Relaxed surfaces of LaNi2As2 (P4/nmm)

Miller indices refer to the conventional cell with roughly a = 4.2 Å, c = 9.4 Å. A slab's termination, or an adsorbate's site, needn't be the most stable one. Unless it was free, the lattice is the bulk crystal's, which may come from another functional.

A (112) slab with H added as an adsorbate (16 As, 1 H, 8 La and 16 Ni atoms), relaxed in RPBE with the first 20 atoms held:
41
Lattice="6.0863 0 0 0 11.3505 0 0 0 24.7205" pbc="T T F"
As 0 9.808 6.787
As 1.581 2.344 6.866
As 4.505 2.344 6.866
Ni 0 4.057 6.96
La 3.043 10.868 7.29
La 3.043 5.232 7.402
Ni 1.273 8.046 7.738
Ni 4.813 8.046 7.738
Ni 0 0.706 7.813
As 0 6.088 8.052
Ni 3.043 2.473 8.866
As 3.043 8.297 9.263
As 1.527 0.779 9.7
As 4.559 0.779 9.7
La 0 3.528 9.779
Ni 1.584 6.407 9.922
Ni 4.502 6.407 9.922
La 0 9.363 10.011
As 3.043 4.489 10.381
Ni 3.043 10.384 10.545
Ni 0 0.87 11.652
As 0 6.749 11.859
La 3.043 1.954 12.265
Ni 1.515 4.823 12.313
Ni 4.571 4.823 12.313
La 3.043 7.71 12.474
As 1.519 10.498 12.517
As 4.567 10.498 12.517
As 0 2.955 12.826
Ni 0 8.813 13.362
As 3.043 5.051 14.262
Ni 3.043 10.609 14.414
Ni 1.437 3.243 14.707
Ni 4.649 3.243 14.707
La 0 6.097 14.896
La 0 0.422 14.955
Ni 3.043 7.165 15.248
As 3.043 1.546 15.324
As 1.501 8.939 15.34
As 4.585 8.939 15.34
H 0 3.641 15.565

A (112) slab with H added as an adsorbate (16 As, 1 H, 8 La and 16 Ni atoms), relaxed in RPBE with the first 20 atoms held:
41
Lattice="6.0863 0 0 0 11.3505 0 0 0 24.7205" pbc="T T F"
As 0 9.808 6.787
As 1.581 2.344 6.866
As 4.505 2.344 6.866
Ni 0 4.057 6.96
La 3.043 10.868 7.29
La 3.043 5.232 7.402
Ni 1.273 8.046 7.738
Ni 4.813 8.046 7.738
Ni 0 0.706 7.813
As 0 6.088 8.052
Ni 3.043 2.473 8.866
As 3.043 8.297 9.263
As 1.527 0.779 9.7
As 4.559 0.779 9.7
La 0 3.528 9.779
Ni 1.584 6.407 9.922
Ni 4.502 6.407 9.922
La 0 9.363 10.011
As 3.043 4.489 10.381
Ni 3.043 10.384 10.545
Ni 6.078 0.893 11.67
As 0.015 6.785 11.851
La 3.044 1.912 12.206
Ni 1.434 4.869 12.283
Ni 4.639 4.878 12.299
La 3.057 7.756 12.448
As 1.513 10.509 12.498
As 4.587 10.48 12.531
As 0 2.972 12.954
Ni 0.052 8.783 13.362
As 3.018 5.175 14.133
Ni 3.017 10.616 14.381
Ni 1.755 3.227 14.477
Ni 4.305 3.224 14.451
La 0.016 0.408 14.926
La 6.076 6.078 14.891
As 1.652 8.811 15.275
As 4.589 8.999 15.279
As 3.045 1.483 15.431
Ni 3.256 7.055 15.518
H 4.205 6.261 16.464

A (112) slab with H added as an adsorbate (16 As, 1 H, 8 La and 16 Ni atoms), relaxed in RPBE with the first 20 atoms held:
41
Lattice="6.0863 0 0 0 11.3505 0 0 0 24.7205" pbc="T T F"
As 0 9.808 6.787
As 1.581 2.344 6.866
As 4.505 2.344 6.866
Ni 0 4.057 6.96
La 3.043 10.868 7.29
La 3.043 5.232 7.402
Ni 1.273 8.046 7.738
Ni 4.813 8.046 7.738
Ni 0 0.706 7.813
As 0 6.088 8.052
Ni 3.043 2.473 8.866
As 3.043 8.297 9.263
As 1.527 0.779 9.7
As 4.559 0.779 9.7
La 0 3.528 9.779
Ni 1.584 6.407 9.922
Ni 4.502 6.407 9.922
La 0 9.363 10.011
As 3.043 4.489 10.381
Ni 3.043 10.384 10.545
Ni 0 0.896 11.673
As 0 6.782 11.867
La 3.043 1.916 12.208
Ni 1.454 4.877 12.291
Ni 4.632 4.877 12.291
La 3.043 7.767 12.442
As 1.516 10.5 12.52
As 4.57 10.5 12.52
As 0 2.978 12.961
Ni 0 8.796 13.33
As 3.043 5.193 14.143
Ni 3.043 10.62 14.399
Ni 1.769 3.243 14.464
Ni 4.317 3.243 14.464
La 0 0.404 14.927
La 0 6.106 14.925
As 1.551 8.901 15.268
As 4.536 8.901 15.268
As 3.043 1.496 15.427
Ni 3.043 7.069 15.51
H 3.043 6.152 16.72

A (112) slab (16 As, 8 La and 16 Ni atoms), relaxed in RPBE with the first 20 atoms held:
40
Lattice="6.0863 0 0 0 11.3505 0 0 0 24.7205" pbc="T T F"
As 0 9.808 6.787
As 1.581 2.344 6.866
As 4.505 2.344 6.866
Ni 0 4.057 6.96
La 3.043 10.868 7.29
La 3.043 5.232 7.402
Ni 1.273 8.046 7.738
Ni 4.813 8.046 7.738
Ni 0 0.706 7.813
As 0 6.088 8.052
Ni 3.043 2.473 8.866
As 3.043 8.297 9.263
As 1.527 0.779 9.7
As 4.559 0.779 9.7
La 0 3.528 9.779
Ni 1.584 6.407 9.922
Ni 4.502 6.407 9.922
La 0 9.363 10.011
As 3.043 4.489 10.381
Ni 3.043 10.384 10.545
Ni 0 0.896 11.68
As 0 6.786 11.841
La 3.043 1.911 12.21
Ni 1.466 4.872 12.295
Ni 4.62 4.872 12.295
La 3.043 7.752 12.446
As 1.516 10.499 12.522
As 4.57 10.499 12.522
As 0 2.984 12.958
Ni 0 8.804 13.356
As 3.043 5.19 14.171
Ni 3.043 10.576 14.41
Ni 1.769 3.233 14.484
Ni 4.317 3.233 14.484
La 0 6.047 14.824
La 0 0.409 14.932
Ni 3.043 7.22 15.262
As 3.043 1.471 15.434
As 1.464 8.934 15.358
As 4.622 8.934 15.358

A (112) slab with Cl added as an adsorbate (16 As, 1 Cl, 8 La and 16 Ni atoms), relaxed in RPBE with the first 20 atoms held:
41
Lattice="6.0863 0 0 0 11.3505 0 0 0 24.7205" pbc="T T F"
As 0 9.808 6.787
As 1.581 2.344 6.866
As 4.505 2.344 6.866
Ni 0 4.057 6.96
La 3.043 10.868 7.29
La 3.043 5.232 7.402
Ni 1.273 8.046 7.738
Ni 4.813 8.046 7.738
Ni 0 0.706 7.813
As 0 6.088 8.052
Ni 3.043 2.473 8.866
As 3.043 8.297 9.263
As 1.527 0.779 9.7
As 4.559 0.779 9.7
La 0 3.528 9.779
Ni 1.584 6.407 9.922
Ni 4.502 6.407 9.922
La 0 9.363 10.011
As 3.043 4.489 10.381
Ni 3.043 10.384 10.545
Ni 0 0.883 11.664
As 0 6.784 11.861
La 3.042 1.948 12.246
Ni 1.445 4.856 12.308
Ni 4.642 4.855 12.308
La 3.043 7.749 12.452
As 1.512 10.509 12.518
As 4.574 10.51 12.519
As 0.003 2.945 12.912
Ni 0 8.828 13.355
As 3.041 5.16 14.153
Ni 3.042 10.569 14.406
Ni 4.357 3.237 14.538
Ni 1.723 3.238 14.556
La 0 6.031 14.93
La 0.001 0.459 14.972
Ni 3.044 7.22 15.227
As 4.625 8.94 15.349
As 3.046 1.433 15.355
As 1.461 8.939 15.351
Cl 0.03 3.616 16.473

A (112) slab with Cl added as an adsorbate (16 As, 1 Cl, 8 La and 16 Ni atoms), relaxed in RPBE with the first 20 atoms held:
41
Lattice="6.0863 0 0 0 11.3505 0 0 0 24.7205" pbc="T T F"
As 0 9.808 6.787
As 1.581 2.344 6.866
As 4.505 2.344 6.866
Ni 0 4.057 6.96
La 3.043 10.868 7.29
La 3.043 5.232 7.402
Ni 1.273 8.046 7.738
Ni 4.813 8.046 7.738
Ni 0 0.706 7.813
As 0 6.088 8.052
Ni 3.043 2.473 8.866
As 3.043 8.297 9.263
As 1.527 0.779 9.7
As 4.559 0.779 9.7
La 0 3.528 9.779
Ni 1.584 6.407 9.922
Ni 4.502 6.407 9.922
La 0 9.363 10.011
As 3.043 4.489 10.381
Ni 3.043 10.384 10.545
Ni 0.005 0.903 11.672
As 6.074 6.785 11.866
La 3.043 1.92 12.205
Ni 1.456 4.889 12.293
Ni 4.643 4.881 12.278
La 3.027 7.76 12.47
As 1.499 10.491 12.528
As 4.573 10.518 12.497
As 0.003 2.984 12.952
Ni 6.036 8.793 13.344
As 3.083 5.2 14.12
Ni 1.784 3.245 14.445
Ni 3.067 10.628 14.379
Ni 4.327 3.24 14.467
La 6.077 0.433 14.931
La 0.012 6.062 14.996
As 1.51 8.996 15.237
As 4.458 8.846 15.264
As 3.045 1.493 15.419
Ni 2.905 7.072 15.559
Cl 1.694 5.981 17.248

A (112) slab with Cl added as an adsorbate (16 As, 1 Cl, 8 La and 16 Ni atoms), relaxed in RPBE with the first 20 atoms held:
41
Lattice="6.0863 0 0 0 11.3505 0 0 0 24.7205" pbc="T T F"
As 0 9.808 6.787
As 1.581 2.344 6.866
As 4.505 2.344 6.866
Ni 0 4.057 6.96
La 3.043 10.868 7.29
La 3.043 5.232 7.402
Ni 1.273 8.046 7.738
Ni 4.813 8.046 7.738
Ni 0 0.706 7.813
As 0 6.088 8.052
Ni 3.043 2.473 8.866
As 3.043 8.297 9.263
As 1.527 0.779 9.7
As 4.559 0.779 9.7
La 0 3.528 9.779
Ni 1.584 6.407 9.922
Ni 4.502 6.407 9.922
La 0 9.363 10.011
As 3.043 4.489 10.381
Ni 3.043 10.384 10.545
Ni 0 0.906 11.681
As 0 6.783 11.868
La 3.043 1.921 12.204
Ni 1.433 4.882 12.28
Ni 4.653 4.882 12.28
La 3.043 7.756 12.462
As 1.514 10.503 12.516
As 4.573 10.503 12.516
As 0 2.985 12.965
Ni 0 8.79 13.313
As 3.043 5.185 14.08
Ni 3.043 10.595 14.399
Ni 1.773 3.233 14.467
Ni 4.313 3.233 14.467
La 0 0.413 14.933
La 0 6.052 14.986
As 1.54 8.875 15.227
As 4.546 8.875 15.227
As 3.043 1.476 15.417
Ni 3.043 7.042 15.56
Cl 3.043 5.902 17.449
